Relaxed structures from a DFT study of these cases:
- an O vacancy with 2 N in place of 2 O beside it near the interface of amorphous Al2O3 on amorphous InGaZnO4
- an O vacancy near the interface of amorphous Al2O3 on amorphous InGaZnO4

They can include metastable forms and reference structures, such as a clean host or a free molecule. Learned potentials proposed many of the starting structures, and made any amorphous part.

A periodic cell (Al52Ga20In20N2O155Zn20, charge +2), relaxed in r2SCAN:
269
Lattice="11 0 0 0 11 0 0 0 25.6374" pbc="T T T"
O 7.598 9.501 0.227
O 0.31 9.932 0.24
Ga 8.326 3.784 0.347
In 2.601 3.967 0.532
Zn 7.037 0.289 0.747
Zn 3.6 0.571 0.735
O 5.726 7.19 0.666
Ga 5.712 5.309 1.108
O 8.995 5.355 1.13
In 3.6 7.529 1.082
O 1.42 7.741 1.146
In 9.438 9.106 1.053
O 5.878 3.248 1.206
In 10.982 6.161 1.22
O 3.86 5.404 1.351
O 9.118 2.683 1.622
O 3.373 9.82 1.598
O 3.116 2.233 1.687
Zn 0.02 2.909 1.663
O 0.438 0.985 1.756
Zn 1.493 9.674 1.852
O 0.966 4.475 2.223
O 5.843 0.319 2.379
O 8.788 10.656 2.42
O 9.664 7.575 2.543
Ga 5.807 2.153 2.617
O 6.402 5.562 2.896
Zn 8.461 5.848 2.984
Ga 10.364 0.327 3.082
O 4.301 7.706 3.099
Ga 2.845 2.052 3.478
Zn 8.874 2.908 3.52
O 0.407 9.759 3.499
In 4.28 9.889 3.499
O 1.047 6.719 3.725
O 7.181 2.13 3.852
O 4.599 2.707 3.943
Zn 4.976 4.722 3.992
Ga 1.346 4.878 4.025
Ga 10.752 8.014 3.979
In 7.356 10.95 4.114
O 2.923 0.377 4.158
O 9.382 4.573 4.286
Zn 2.869 7.136 4.272
In 6.029 7.338 4.297
O 1.649 3.018 4.442
O 10.128 1.504 4.481
O 6.025 9.402 4.488
O 3.208 5.209 4.63
O 7.933 6.902 4.979
Zn 1.616 10.232 5.037
O 2.956 8.858 5.122
O 8.779 10.069 5.395
Ga 5.686 2.452 5.555
O 6.142 4.265 5.58
Zn 0.156 2.988 5.748
O 10.655 8.155 5.779
O 6.553 0.912 5.945
O 0.87 4.931 5.959
In 8.279 5.013 5.965
O 5.057 6.842 6.136
In 9.767 0.551 6.407
In 2.813 4.089 6.468
In 8.656 8.261 6.541
O 4.142 2.369 6.696
Zn 0.275 6.567 6.745
O 0.838 10.802 6.734
In 3.875 8.32 6.923
O 9.793 2.587 7.11
Zn 2.704 0.953 7.201
O 1.533 2.578 7.297
Zn 5.658 5.375 7.336
O 9.386 6.327 7.39
O 4.094 10.422 7.357
O 1.747 7.731 7.581
O 7.026 8.83 7.731
In 6.306 10.827 7.651
O 7.466 4.381 7.792
Ga 0.833 9.344 7.886
O 8.422 0.403 8.049
O 4.016 4.522 8.185
In 8.087 2.515 8.505
O 10.111 9.059 8.563
O 6.069 1.859 8.723
Ga 4.387 2.66 8.678
In 0.247 2.943 8.907
Zn 8.536 5.492 9.009
O 4.178 8.306 9.048
O 5.952 6.107 9.204
O 3.293 1.133 9.258
Ga 3.845 10.202 9.27
O 1.912 9.766 9.398
Zn 2.233 7.639 9.537
In 6.314 8.14 9.574
O 0.018 1.051 9.745
O 9.43 3.781 9.72
O 5.713 10.326 9.787
In 9.389 10.831 9.817
Ga 9.985 7.864 10.038
Ga 4.621 5.248 10.139
O 1.593 3.79 10.244
O 8.302 7.078 10.159
O 0.477 6.873 10.253
Zn 1.687 0.444 10.438
O 8.14 1.383 10.54
O 4.467 3.404 10.481
Zn 6.191 1.135 10.588
O 3.163 6.375 10.694
O 9.757 9.329 11.228
Ga 2.878 2.95 11.382
In 1.343 5.42 11.555
In 9.049 2.887 11.7
O 3.375 9.332 11.731
O 5.419 5.893 11.873
Zn 7.448 6.282 11.854
Ga 4.263 7.478 11.868
O 2.29 1.342 12.034
O 5.893 8.47 11.979
O 5.197 1.147 12.21
O 8.251 4.676 12.422
Zn 4.997 10.272 12.391
O 10.959 2.773 12.584
O 2.765 4.223 12.71
Ga 9.794 8.694 12.948
Ga 2.195 8.989 13.14
O 8.259 7.627 13.163
O 0.533 7.982 13.152
Zn 4.43 4.897 13.327
O 0.224 5.365 13.318
O 3.277 7.292 13.382
Ga 1.117 1.302 13.492
N 7.883 2.209 13.496
Ga 6.013 1.999 13.595
O 1.105 10.454 13.661
Ga 6.694 8.379 13.77
O 5.862 3.801 13.958
Al 7.705 4.111 14.015
Al 10.846 3.793 14.1
O 6.348 10.165 14.072
Al 0.585 6.698 14.384
O 9.432 9.76 14.393
In 8.934 0.774 14.499
N 10.68 1.946 14.768
O 2.983 9.211 14.934
O 9.346 4.215 15.022
O 7.331 5.593 15.036
Al 3.586 7.502 15.212
O 5.702 7.635 15.235
O 2.127 1.09 15.33
O 4.145 5.693 15.309
O 5.437 1.437 15.37
O 10.24 7.133 15.423
Al 1.774 10.385 15.421
O 1.931 6.656 15.466
O 0.943 4.128 15.578
Al 6.192 10.882 15.674
O 3.217 3.34 15.93
Al 2.548 5.011 15.925
Al 5.789 5.717 15.905
Al 8.74 6.285 15.867
Al 9.807 8.849 15.874
Al 1.603 2.537 16.154
O 7.866 0.193 16.259
O 10.739 2.026 16.306
O 8.238 8.079 16.313
O 0.345 9.705 16.331
Al 4.725 2.68 16.449
Al 9.67 3.539 16.705
O 5.769 4.072 16.822
O 5.521 9.729 16.794
Al 6.561 8.2 16.922
O 3.779 7.744 17.174
O 8.094 2.779 17.267
O 8.896 5.156 17.289
O 6.526 6.392 17.453
O 2.689 10.422 17.458
Al 7.264 4.329 17.693
O 2.408 5.239 17.72
Al 4.087 9.38 17.744
Al 7.951 1.101 17.78
O 4.311 1.827 17.96
O 1.627 2.461 18.002
Al 0.892 9.64 18.037
Al 2.681 6.893 18.281
Al 2.696 1.033 18.412
O 10.451 3.501 18.417
O 1.37 8.024 18.507
O 6.538 0.546 18.65
O 9.418 0.848 18.744
Al 1.17 4.365 18.676
O 6.813 8.539 18.69
O 10.203 9.145 18.659
Al 10.967 1.8 18.824
O 0.939 0.21 18.918
O 0.113 5.787 18.899
Al 7.208 6.832 19.163
Al 9.443 5.109 19.256
Al 10.69 7.491 19.314
O 7.505 4.72 19.389
O 8.942 6.867 19.407
Al 5.192 1.501 19.523
O 4.514 9.371 19.539
Al 9.497 10.345 19.728
Al 6.399 9.964 19.773
O 3.458 6.728 19.869
O 3.357 0.91 20.043
O 1.934 4.237 20.318
O 5.952 6.391 20.344
O 0.531 1.944 20.519
O 6.028 2.794 20.481
O 7.997 10.236 20.531
Al 4.844 7.771 20.678
Al 1.024 0.191 20.831
Al 6.178 4.63 20.822
O 5.588 0.326 20.879
O 9.831 4.678 20.946
O 2.097 9.758 20.897
Al 2.997 5.495 21.044
O 0.142 7.492 21.02
Al 3.812 10.428 21.03
O 10.454 10.444 21.154
O 6.205 8.797 21.378
Al 1.377 3.045 21.542
O 4.404 4.575 21.628
Al 0.09 5.802 21.843
Al 1.681 8.186 21.808
Al 6.631 1.651 21.873
O 3.665 8.257 21.981
O 1.875 6.296 22.14
Al 7.581 9.625 22.143
O 8.3 2.348 22.28
O 7.216 4.873 22.316
Al 8.896 4.216 22.411
O 2.745 2.479 22.545
O 1.05 0.481 22.61
O 0.511 4.039 22.669
O 3.909 10.936 22.814
Al 10.611 10.261 22.942
O 6.975 0.101 23.017
Al 4.189 3.41 22.961
O 9.058 9.091 22.999
O 9.793 5.962 23.076
O 5.649 2.431 23.156
O 0.774 8.862 23.293
Al 2.527 0.88 23.37
O 5.037 6.412 23.592
Al 4.178 7.894 23.629
Al 6.603 5.765 23.737
Al 9.294 7.478 23.781
Al 5.378 10.826 23.816
Al 8.76 1.772 23.914
O 10.025 0.553 24.223
O 9.358 3.577 24.215
O 7.597 7.174 24.208
O 5.398 9.104 24.244
Al 0.141 3.97 24.366
O 4.096 3.501 24.723
O 2.852 8.044 24.751
O 2.2 0.566 25.024
Al 1.07 8.399 25.033
Al 5.752 2.662 25.058
O 6.728 4.617 25.121
O 7.545 1.977 25.206
O 10.29 7.675 25.241
Al 6.591 8.232 25.23
O 5.241 0.83 25.275
O 1.022 5.184 25.255
O 0.622 2.601 25.36
Al 0.486 0.767 25.534

A periodic cell (Al52Ga20In20N2O155Zn20, charge +2), relaxed in r2SCAN:
269
Lattice="11 0 0 0 11 0 0 0 25.6374" pbc="T T T"
O 7.58 9.51 0.249
Ga 8.309 3.799 0.345
O 0.292 9.946 0.265
In 2.589 3.975 0.534
Zn 6.997 0.297 0.707
Zn 3.571 0.573 0.715
O 5.711 7.21 0.673
Ga 5.702 5.326 1.101
O 8.993 5.365 1.133
In 3.591 7.538 1.077
In 9.422 9.114 1.07
O 5.868 3.261 1.197
In 10.976 6.171 1.221
O 1.413 7.749 1.159
O 3.85 5.413 1.355
O 9.1 2.69 1.619
O 3.362 9.841 1.616
O 3.113 2.232 1.682
Zn 0.001 2.925 1.66
O 0.44 1.005 1.768
Zn 1.485 9.674 1.856
O 0.96 4.482 2.226
O 5.854 0.313 2.379
O 8.805 10.658 2.442
Ga 5.807 2.149 2.589
O 9.669 7.588 2.567
O 6.411 5.574 2.884
Zn 8.479 5.85 2.986
Ga 10.38 0.334 3.089
O 4.312 7.716 3.091
Ga 2.868 2.051 3.474
Zn 8.875 2.909 3.516
O 0.417 9.765 3.516
In 4.295 9.893 3.501
O 1.039 6.716 3.748
O 7.175 2.136 3.84
O 4.618 2.719 3.917
Zn 4.984 4.729 3.983
Ga 1.34 4.871 4.026
Ga 10.758 8.023 4.004
In 7.381 10.938 4.102
O 2.97 0.397 4.216
Zn 2.872 7.131 4.239
O 9.411 4.566 4.274
In 6.066 7.339 4.26
O 1.668 3.009 4.436
O 10.131 1.504 4.492
O 6.042 9.4 4.491
O 3.212 5.21 4.62
O 7.972 6.897 4.965
Zn 1.638 10.231 5.025
O 2.959 8.842 5.115
O 8.801 10.036 5.391
Ga 5.774 2.449 5.49
O 6.195 4.268 5.54
Zn 0.193 2.948 5.75
O 10.703 8.159 5.822
O 6.648 0.92 5.941
O 0.877 4.895 5.959
In 8.313 5.002 5.954
O 5.118 6.818 6.097
In 9.794 0.521 6.4
In 2.84 4.077 6.444
In 8.682 8.232 6.544
O 4.208 2.369 6.62
Zn 0.289 6.521 6.749
O 0.858 10.774 6.729
In 3.92 8.274 6.881
Zn 2.804 0.933 7.077
O 9.84 2.564 7.126
O 1.584 2.554 7.301
Zn 5.712 5.364 7.301
O 4.199 10.373 7.277
O 9.401 6.304 7.396
O 1.791 7.639 7.573
In 6.379 10.794 7.619
O 7.495 4.346 7.769
O 7.09 8.803 7.761
Ga 0.856 9.249 7.802
O 8.485 0.368 8.054
O 4.08 4.515 8.133
In 8.13 2.491 8.506
Ga 4.477 2.651 8.57
O 10.184 9.027 8.615
O 6.128 1.812 8.683
In 0.253 2.987 8.888
Zn 8.507 5.488 9.022
O 4.248 8.256 8.993
O 3.393 1.112 9.094
O 6.065 6.086 9.193
Ga 3.927 10.154 9.179
O 2 9.732 9.271
Zn 2.326 7.604 9.523
In 6.376 8.124 9.607
O 9.428 3.775 9.736
O 10.997 1.129 9.849
O 5.748 10.297 9.776
In 9.428 10.81 9.831
Zn 1.75 0.474 10.075
Ga 4.739 5.23 10.126
Ga 10.06 7.858 10.114
O 1.606 3.845 10.221
O 8.383 7.054 10.225
O 4.577 3.379 10.395
O 0.59 6.926 10.364
O 8.145 1.358 10.524
Zn 6.195 1.117 10.567
O 3.265 6.323 10.675
Ga 2.965 2.991 11.228
O 9.812 9.346 11.273
In 1.435 5.438 11.621
O 2.441 1.304 11.686
In 9.03 2.822 11.725
O 3.441 9.218 11.69
O 5.502 5.821 11.898
Zn 7.563 6.253 11.947
Ga 4.338 7.396 11.894
O 5.947 8.419 11.976
O 5.298 1.108 12.241
Zn 5.011 10.236 12.369
O 8.332 4.622 12.497
O 10.925 2.761 12.611
O 2.841 4.139 12.659
Ga 1.119 1.251 12.889
Ga 9.803 8.803 13.026
Ga 2.224 8.866 13.055
O 8.303 7.676 13.227
Zn 4.528 4.733 13.313
O 0.499 7.981 13.278
O 0.336 5.324 13.418
O 3.264 7.204 13.361
O 1.245 10.448 13.438
N 8.068 2.052 13.615
Ga 6.191 1.848 13.657
Ga 6.706 8.384 13.79
O 5.988 3.685 13.955
Al 7.827 3.986 14.081
O 6.292 10.132 14.102
Al 0.021 3.75 14.173
Al 0.528 6.689 14.507
O 9.508 9.895 14.467
N 0.639 1.689 14.607
In 9.4 1.042 14.914
O 2.929 9.149 14.896
O 9.444 3.78 15.041
O 7.441 5.503 15.067
Al 3.571 7.439 15.209
O 5.69 7.551 15.21
Al 1.623 10.248 15.235
O 4.135 5.606 15.287
O 5.441 1.4 15.405
O 1.933 6.618 15.517
O 10.16 7.133 15.524
O 1.617 0.971 15.569
Al 6.275 10.875 15.705
O 0.824 4.202 15.8
Al 5.81 5.654 15.832
O 3.082 3.211 15.887
Al 9.745 8.888 15.919
Al 2.541 4.955 15.991
Al 8.614 6.414 16.047
O 7.923 0.227 16.327
Al 1.36 2.564 16.285
O 8.142 8.178 16.324
O 0.345 9.622 16.307
Al 4.66 2.656 16.439
O 10.511 1.935 16.797
Al 9.624 3.508 16.847
O 5.709 4.063 16.804
O 5.505 9.722 16.776
Al 6.456 8.178 16.946
O 3.806 7.744 17.182
O 8.88 5.143 17.282
O 7.997 2.804 17.395
O 6.582 6.353 17.398
O 2.694 10.463 17.491
Al 7.193 4.356 17.721
O 2.456 5.227 17.771
Al 4.069 9.409 17.75
Al 7.899 1.113 17.868
O 4.267 1.858 17.976
Al 0.922 9.682 18.013
O 1.611 2.553 18.083
Al 2.68 6.902 18.296
Al 2.644 1.077 18.447
O 1.397 8.072 18.513
O 10.391 3.609 18.575
O 10.2 9.175 18.623
O 6.459 0.508 18.661
Al 10.849 1.82 18.716
Al 1.16 4.38 18.722
O 6.711 8.486 18.712
O 0.895 0.247 18.889
O 9.299 0.863 18.902
O 0.147 5.849 18.907
Al 7.193 6.806 19.198
Al 9.47 5.138 19.265
Al 10.703 7.534 19.305
O 7.462 4.794 19.406
O 8.941 6.899 19.351
Al 5.148 1.508 19.536
O 4.474 9.39 19.56
Al 9.461 10.323 19.743
Al 6.347 9.952 19.793
O 3.427 6.746 19.9
O 3.341 0.94 20.063
O 1.901 4.265 20.366
O 5.912 6.407 20.371
O 0.475 1.96 20.484
O 6.007 2.812 20.479
O 7.96 10.14 20.528
Al 4.802 7.787 20.694
Al 0.952 0.231 20.812
Al 6.144 4.648 20.842
O 5.571 0.345 20.906
O 2.048 9.803 20.903
O 9.787 4.768 20.976
O 0.111 7.533 21.026
Al 3.764 10.447 21.038
Al 2.961 5.515 21.081
O 10.416 10.43 21.166
O 6.141 8.806 21.427
Al 1.312 3.04 21.536
O 4.376 4.591 21.653
Al 1.646 8.225 21.813
Al 6.612 1.668 21.87
Al 0.06 5.841 21.861
O 3.613 8.293 21.991
O 1.837 6.33 22.168
Al 7.544 9.618 22.162
O 8.277 2.373 22.288
O 7.191 4.891 22.333
Al 8.878 4.242 22.427
O 0.992 0.519 22.605
O 2.696 2.497 22.552
O 0.455 4.04 22.672
O 3.868 10.955 22.821
Al 10.579 10.278 22.948
O 6.967 0.116 23.024
Al 4.151 3.406 22.96
O 9.028 9.107 23.027
O 9.786 5.985 23.124
O 5.617 2.431 23.155
O 0.748 8.892 23.311
Al 2.477 0.894 23.36
O 5.012 6.455 23.604
Al 4.152 7.937 23.631
Al 6.573 5.792 23.741
Al 9.272 7.5 23.808
Al 5.352 10.857 23.799
Al 8.736 1.784 23.915
O 9.996 0.565 24.245
O 9.332 3.59 24.234
O 7.573 7.195 24.219
O 5.374 9.139 24.256
Al 0.118 3.985 24.371
O 4.077 3.514 24.724
O 2.834 8.08 24.765
O 2.166 0.571 25.018
Al 1.052 8.422 25.043
Al 5.73 2.677 25.051
O 6.708 4.643 25.124
O 7.517 1.991 25.205
Al 6.566 8.256 25.233
O 5.218 0.845 25.275
O 1.013 5.193 25.26
O 10.274 7.693 25.265
O 0.602 2.615 25.367
Al 0.46 0.781 25.541

A periodic cell (Al52Ga20In20N2O155Zn20, charge +3, net moment 1 μB), relaxed in HSE06:
269
Lattice="11 0 0 0 11 0 0 0 25.6374" pbc="T T T"
O 7.584 9.492 0.235
O 0.273 9.93 0.235
Ga 8.316 3.791 0.326
In 2.604 3.982 0.522
O 5.69 7.205 0.617
Zn 6.973 0.271 0.703
Zn 3.561 0.589 0.707
Ga 5.695 5.331 1.081
O 9.001 5.36 1.092
In 3.587 7.548 1.058
O 1.412 7.739 1.124
In 9.419 9.101 1.052
O 5.86 3.262 1.191
In 10.979 6.157 1.18
O 3.846 5.426 1.325
O 9.102 2.71 1.62
Zn 0.01 2.914 1.63
O 3.351 9.845 1.597
O 0.413 0.983 1.742
O 3.078 2.249 1.677
Zn 1.472 9.682 1.827
O 0.946 4.488 2.219
O 5.838 0.332 2.365
O 9.673 7.573 2.525
O 8.795 10.626 2.453
Ga 5.809 2.159 2.59
O 6.388 5.605 2.866
Zn 8.456 5.846 2.934
Ga 10.362 0.328 3.078
O 4.303 7.738 3.069
Ga 2.849 2.063 3.472
Zn 8.867 2.902 3.519
O 0.411 9.765 3.494
In 4.273 9.916 3.476
O 1.058 6.731 3.726
O 7.165 2.127 3.843
O 4.606 2.719 3.913
Zn 4.981 4.732 3.965
Ga 1.359 4.893 4.007
Ga 10.762 8.018 3.951
In 7.359 10.959 4.103
O 2.936 0.397 4.172
Zn 2.878 7.152 4.235
O 9.336 4.586 4.269
In 6.021 7.375 4.264
O 1.669 3.038 4.449
O 10.136 1.502 4.485
O 6.014 9.433 4.459
O 3.217 5.226 4.622
O 7.907 6.94 4.964
Zn 1.618 10.23 5.02
O 2.96 8.862 5.112
O 8.75 10.101 5.431
Ga 5.711 2.468 5.51
O 6.147 4.283 5.551
Zn 0.175 3.014 5.756
O 10.642 8.175 5.751
O 0.88 4.952 5.943
In 8.251 5.061 5.923
O 6.6 0.957 5.956
O 5.086 6.878 6.119
In 9.786 0.555 6.405
In 2.822 4.115 6.442
In 8.649 8.268 6.495
O 4.159 2.402 6.654
Zn 0.273 6.593 6.713
O 0.86 10.812 6.74
In 3.881 8.332 6.888
Zn 2.736 0.99 7.144
O 9.837 2.574 7.13
O 1.561 2.637 7.334
Zn 5.662 5.397 7.308
O 4.16 10.428 7.303
O 9.372 6.357 7.354
O 1.751 7.743 7.597
In 6.361 10.837 7.622
O 7.479 4.398 7.749
O 7.081 8.861 7.748
Ga 0.867 9.36 7.899
O 8.466 0.425 8.076
O 4.039 4.545 8.154
In 8.095 2.531 8.445
Ga 4.42 2.687 8.613
O 10.183 9.102 8.646
O 6.094 1.877 8.706
In 0.247 2.986 8.914
Zn 8.521 5.54 8.967
O 4.207 8.311 8.997
O 3.336 1.16 9.175
O 6.011 6.124 9.22
Ga 3.891 10.22 9.181
O 1.991 9.797 9.38
Zn 2.293 7.65 9.544
In 6.322 8.161 9.542
O 9.394 3.787 9.701
O 0.025 1.131 9.822
O 5.713 10.325 9.778
In 9.433 10.867 9.844
Ga 4.683 5.267 10.143
Ga 10.041 7.914 10.113
O 8.366 7.101 10.179
Zn 1.738 0.5 10.321
O 1.521 3.855 10.327
O 4.486 3.429 10.437
O 0.551 6.954 10.382
O 8.122 1.373 10.55
Zn 6.171 1.133 10.553
O 3.233 6.38 10.714
Ga 2.897 3.036 11.319
O 9.799 9.384 11.286
In 8.935 2.917 11.631
In 1.41 5.506 11.654
O 3.435 9.246 11.826
O 2.482 1.352 11.902
O 5.472 5.849 11.917
Zn 7.51 6.373 11.863
Ga 4.323 7.442 11.926
O 5.953 8.421 12
O 5.328 1.136 12.265
O 8.267 4.694 12.438
Zn 5.031 10.253 12.404
O 10.783 2.916 12.585
O 2.808 4.215 12.728
Ga 9.829 8.807 13.021
O 8.309 7.713 13.216
Ga 2.269 8.852 13.226
O 0.515 7.988 13.299
N 8.036 1.86 13.449
Zn 4.508 4.832 13.355
O 0.257 5.41 13.438
O 3.305 7.191 13.427
Ga 1.648 1.103 13.48
Ga 6.135 1.921 13.681
O 1.317 10.352 13.731
N 0.083 2.052 13.752
Ga 6.719 8.402 13.81
O 6.055 3.748 13.967
Al 7.759 4.307 14.052
O 6.292 10.151 14.114
Al 10.872 3.874 14.167
Al 0.518 6.738 14.55
O 9.548 9.885 14.475
In 9.441 0.97 14.803
O 9.242 3.735 14.946
O 3.069 9.108 15.027
O 7.446 5.69 15.081
O 4.177 5.619 15.338
Al 3.627 7.417 15.267
O 5.716 7.598 15.268
O 2.064 1.035 15.381
O 5.459 1.454 15.407
O 1.941 6.597 15.527
Al 1.885 10.286 15.546
O 10.171 7.151 15.606
O 0.785 4.103 15.738
Al 6.267 10.902 15.702
O 3.129 3.279 15.883
Al 5.836 5.731 15.911
Al 9.818 8.923 15.938
Al 2.53 4.957 15.983
Al 1.439 2.47 16.179
Al 8.595 6.497 16.194
O 7.925 0.26 16.258
O 8.197 8.278 16.375
O 0.398 9.673 16.373
O 10.598 1.874 16.504
Al 4.679 2.699 16.467
Al 9.662 3.436 16.758
O 5.773 4.094 16.817
O 5.523 9.755 16.804
Al 6.515 8.249 16.967
O 8.917 5.071 17.237
O 3.856 7.686 17.233
O 8.062 2.743 17.37
O 6.713 6.406 17.392
O 2.711 10.404 17.436
Al 7.271 4.276 17.722
Al 7.931 1.063 17.834
O 2.443 5.192 17.761
Al 4.1 9.359 17.765
O 4.292 1.852 17.971
O 1.618 2.46 17.997
Al 0.904 9.609 18.083
Al 2.708 6.851 18.319
Al 2.683 1.035 18.422
O 10.43 3.509 18.478
O 1.406 7.997 18.515
O 6.499 0.499 18.659
Al 10.922 1.759 18.701
Al 1.171 4.322 18.7
O 6.741 8.488 18.733
O 10.221 9.116 18.665
O 9.381 0.792 18.794
O 0.948 0.198 18.882
O 0.144 5.768 18.9
Al 9.479 5.069 19.248
Al 7.22 6.796 19.195
O 8.965 6.841 19.296
Al 10.716 7.459 19.306
O 7.497 4.747 19.389
Al 5.171 1.475 19.537
O 4.489 9.359 19.556
Al 9.478 10.296 19.742
Al 6.363 9.942 19.811
O 3.46 6.702 19.909
O 3.374 0.876 20.028
O 1.926 4.22 20.338
O 5.941 6.372 20.345
O 0.52 1.931 20.447
O 6.019 2.786 20.469
O 7.979 10.163 20.53
Al 4.835 7.752 20.702
Al 0.979 0.201 20.81
Al 6.155 4.615 20.839
O 5.589 0.32 20.901
O 2.046 9.761 20.877
O 9.804 4.706 20.954
O 0.118 7.48 21.017
Al 3.77 10.385 21.041
Al 2.976 5.473 21.076
O 10.433 10.427 21.154
O 6.177 8.784 21.404
Al 1.331 3.009 21.525
O 4.39 4.555 21.642
Al 1.648 8.191 21.805
Al 6.625 1.651 21.867
Al 0.075 5.795 21.851
O 3.635 8.309 21.967
O 1.854 6.304 22.145
Al 7.559 9.615 22.16
O 8.281 2.358 22.274
O 7.198 4.873 22.32
Al 8.88 4.224 22.417
O 2.711 2.472 22.537
O 1.009 0.505 22.584
O 0.48 4.022 22.651
O 3.874 10.941 22.805
Al 10.586 10.264 22.938
O 6.979 0.108 23.017
Al 4.164 3.377 22.953
O 9.042 9.088 23.002
O 5.622 2.401 23.147
O 9.783 5.96 23.085
O 0.755 8.875 23.286
Al 2.486 0.875 23.353
O 5.032 6.469 23.528
Al 4.165 7.943 23.614
Al 6.576 5.784 23.724
Al 9.282 7.477 23.782
Al 5.359 10.865 23.784
Al 8.734 1.772 23.902
O 9.996 0.552 24.21
O 9.339 3.576 24.206
O 7.582 7.184 24.194
O 5.39 9.143 24.226
Al 0.125 3.952 24.35
O 4.083 3.501 24.709
O 2.842 8.072 24.74
O 2.159 0.553 25.003
Al 5.738 2.672 25.049
Al 1.053 8.412 25.023
O 6.702 4.638 25.11
O 7.524 1.992 25.195
O 1.019 5.151 25.245
O 10.281 7.678 25.233
Al 6.573 8.248 25.202
O 5.218 0.84 25.263
O 0.587 2.585 25.341
Al 0.45 0.764 25.52
